Relaxed point defects in GdYAl2O6 (Pmn21)

Each is one defect in a periodic cell, named by the atoms that it adds and removes. Nearby atoms may have rearranged, and its site needn't be the most stable one. Unless it was free, the lattice is the bulk crystal's, which may come from another functional.

One interstitial H atom (Al4Gd2HO12Y2, net moment 15 μB), relaxed in r2SCAN with the lattice free:
21
Lattice="0 -0.0296 -5.21 0 -5.4797 -10.4511 -7.4289 0 0" pbc="T T T"
Gd -3.678 -4.474 -13.097
O -5.822 -5.282 -11.983
O -1.534 -5.282 -11.983
O -3.678 -4.059 -10.828
Al -5.493 -4.2 -10.439
Al -1.863 -4.2 -10.439
O -7.392 -4.392 -10.001
H -7.392 -2.987 -9.757
O -5.231 -3.046 -8.921
O -2.125 -3.046 -8.921
Al -5.533 -1.447 -7.832
Al -1.823 -1.447 -7.832
Y -7.392 -3.826 -7.723
O -3.678 -1.358 -7.384
O -5.83 -2.603 -6.318
O -1.526 -2.603 -6.318
Gd -7.392 -1.13 -5.359
Y -3.678 -1.744 -5.151
O -5.189 -0.326 -4.142
O -2.167 -0.326 -4.142
O -7.392 -1.466 -2.911
